Relaxed point defects in Hf4IrOsPd2Sn2AsTe (R3m)

Each is one defect in a periodic cell, named by the atoms that it adds and removes. Nearby atoms may have rearranged, and its site needn't be the most stable one. Unless it was free, the lattice is the bulk crystal's, which may come from another functional.

One interstitial He atom (As4HeHf16Ir4Os4Pd8Sn8Te4), relaxed in r2SCAN with the lattice free:
49
Lattice="-4.4384 -7.6875 0 -4.4384 7.6875 0 0 -20.4999 -14.458" pbc="T T T"
Hf -6.666 -16.67 -14.452
Hf -2.206 -16.67 -14.452
Hf -4.436 -12.807 -14.452
He -4.436 -15.382 -13.534
As -4.436 -25.632 -12.752
As -6.626 -21.772 -12.745
As -2.246 -21.772 -12.745
As -4.436 -17.978 -12.745
Ir -4.436 -20.507 -11.856
Ir -6.662 -16.668 -11.847
Ir -2.21 -16.668 -11.847
Ir -4.436 -12.811 -11.847
Hf -4.436 -23.074 -10.993
Hf -6.659 -19.224 -10.993
Hf -2.213 -19.224 -10.993
Hf -4.436 -15.382 -10.977
Sn -4.436 -20.507 -9.128
Sn -6.655 -16.663 -9.122
Sn -2.217 -16.663 -9.122
Sn -4.436 -12.82 -9.122
Pd -4.436 -15.382 -8.191
Pd -6.656 -11.539 -8.194
Pd -2.216 -11.539 -8.194
Pd -4.436 -7.694 -8.194
Hf -4.436 -17.946 -7.303
Hf -6.656 -14.1 -7.303
Hf -2.216 -14.1 -7.303
Hf -4.436 -10.257 -7.307
Sn -4.436 -15.382 -5.474
Sn -6.655 -11.539 -5.475
Sn -2.217 -11.539 -5.475
Sn -4.436 -7.695 -5.475
Pd -4.436 -10.257 -4.541
Pd -6.655 -6.413 -4.533
Pd -2.217 -6.413 -4.533
Pd -4.436 -2.57 -4.533
Hf -4.436 -12.822 -3.657
Hf -6.657 -8.975 -3.657
Hf -2.215 -8.975 -3.657
Hf -4.436 -5.132 -3.657
Te -4.436 -2.569 -1.774
Te -6.654 1.273 -1.774
Te -2.218 1.273 -1.774
Te -4.436 5.118 -1.801
Os -4.436 -5.132 -0.966
Os -6.655 -1.288 -0.968
Os -2.217 -1.288 -0.968
Os -4.436 2.555 -0.968
Hf -4.436 -0.007 0
